Relaxed surfaces of Sc2Ti3Si4 (Pnma)

Miller indices refer to the conventional cell with roughly a = 6.7 Å, b = 13.0 Å, c = 6.8 Å. A slab's termination, or an adsorbate's site, needn't be the most stable one. Unless it was free, the lattice is the bulk crystal's, which may come from another functional.

A (010) slab (8 Sc, 16 Si and 12 Ti atoms), relaxed in RPBE:
36
Lattice="6.7355 0 0 0 6.8892 0 0 0 26.9589" pbc="T T F"
Si 5.734 3.618 7.511
Si 2.366 6.715 7.511
Sc 0.074 1.19 8.201
Sc 3.442 2.255 8.201
Ti 1.059 4.706 8.519
Ti 4.427 5.628 8.519
Si 4.749 0.903 10.188
Si 1.381 2.542 10.188
Ti 5.624 3.485 10.236
Si 3.097 4.273 10.183
Si 6.464 6.06 10.183
Ti 2.256 6.849 10.236
Ti 1.098 4.648 11.812
Ti 4.466 5.686 11.812
Sc 0.024 1.205 12.207
Sc 3.392 2.239 12.207
Si 5.626 3.69 12.96
Si 2.258 6.644 12.96
Si 4.478 0.245 13.999
Si 1.11 3.2 13.999
Sc 3.344 4.65 14.752
Sc 6.711 5.684 14.752
Ti 2.27 1.203 15.147
Ti 5.638 2.242 15.147
Ti 4.479 0.04 16.723
Ti 1.112 3.404 16.723
Si 0.271 0.829 16.776
Si 3.639 2.616 16.776
Si 5.355 4.347 16.771
Si 1.987 5.987 16.771
Ti 2.308 1.261 18.44
Ti 5.676 2.183 18.44
Sc 3.294 4.635 18.758
Sc 6.662 5.699 18.758
Si 4.37 0.174 19.448
Si 1.002 3.271 19.448

A (010) slab with CO added as an adsorbate (1 C, 1 O, 8 Sc, 16 Si and 12 Ti atoms), relaxed in RPBE with the first 24 atoms held:
38
Lattice="6.7355 0 0 0 6.8892 0 0 0 26.9589" pbc="T T F"
Si 5.734 3.618 6.261
Si 2.366 6.715 6.261
Sc 0.074 1.19 6.951
Sc 3.442 2.255 6.951
Ti 1.059 4.706 7.269
Ti 4.427 5.628 7.269
Si 4.749 0.903 8.938
Si 1.381 2.542 8.938
Si 3.097 4.273 8.933
Si 6.464 6.06 8.933
Ti 5.624 3.485 8.986
Ti 2.256 6.849 8.986
Ti 1.098 4.648 10.562
Ti 4.466 5.686 10.562
Sc 0.024 1.205 10.957
Sc 3.392 2.239 10.957
Si 5.626 3.69 11.71
Si 2.258 6.644 11.71
Si 4.478 0.245 12.749
Si 1.11 3.2 12.749
Sc 3.344 4.65 13.502
Sc 6.711 5.684 13.502
Ti 2.27 1.203 13.897
Ti 5.638 2.242 13.897
Ti 4.476 0.039 15.487
Si 0.268 0.793 15.45
Si 3.637 2.61 15.535
Ti 1.111 3.403 15.499
Si 1.987 5.973 15.529
Si 5.357 4.35 15.553
Ti 2.233 1.216 17.227
Ti 5.718 2.116 17.185
Sc 3.32 4.599 17.511
Sc 6.729 5.852 17.63
Si 4.373 0.127 18.141
Si 1.038 3.288 18.272
C 0.422 1.395 18.455
O 1.093 0.361 18.937

A (010) slab with CO added as an adsorbate (1 C, 1 O, 8 Sc, 16 Si and 12 Ti atoms), relaxed in RPBE with the first 24 atoms held:
38
Lattice="6.7355 0 0 0 6.8892 0 0 0 26.9589" pbc="T T F"
Si 5.734 3.618 6.261
Si 2.366 6.715 6.261
Sc 0.074 1.19 6.951
Sc 3.442 2.255 6.951
Ti 1.059 4.706 7.269
Ti 4.427 5.628 7.269
Si 4.749 0.903 8.938
Si 1.381 2.542 8.938
Si 3.097 4.273 8.933
Si 6.464 6.06 8.933
Ti 5.624 3.485 8.986
Ti 2.256 6.849 8.986
Ti 1.098 4.648 10.562
Ti 4.466 5.686 10.562
Sc 0.024 1.205 10.957
Sc 3.392 2.239 10.957
Si 5.626 3.69 11.71
Si 2.258 6.644 11.71
Si 4.478 0.245 12.749
Si 1.11 3.2 12.749
Sc 3.344 4.65 13.502
Sc 6.711 5.684 13.502
Ti 2.27 1.203 13.897
Ti 5.638 2.242 13.897
Si 0.267 0.789 15.489
Si 3.646 2.598 15.531
Ti 1.117 3.382 15.469
Si 5.35 4.363 15.476
Ti 4.484 6.88 15.473
Si 2.008 5.952 15.581
Ti 2.211 1.286 17.158
Ti 5.721 2.219 17.152
Sc 6.617 5.748 17.517
Sc 3.523 4.548 17.712
Si 4.309 0.342 18.095
Si 1.049 3.336 18.286
C 5.77 3.709 18.516
O 5.281 4.727 19.149
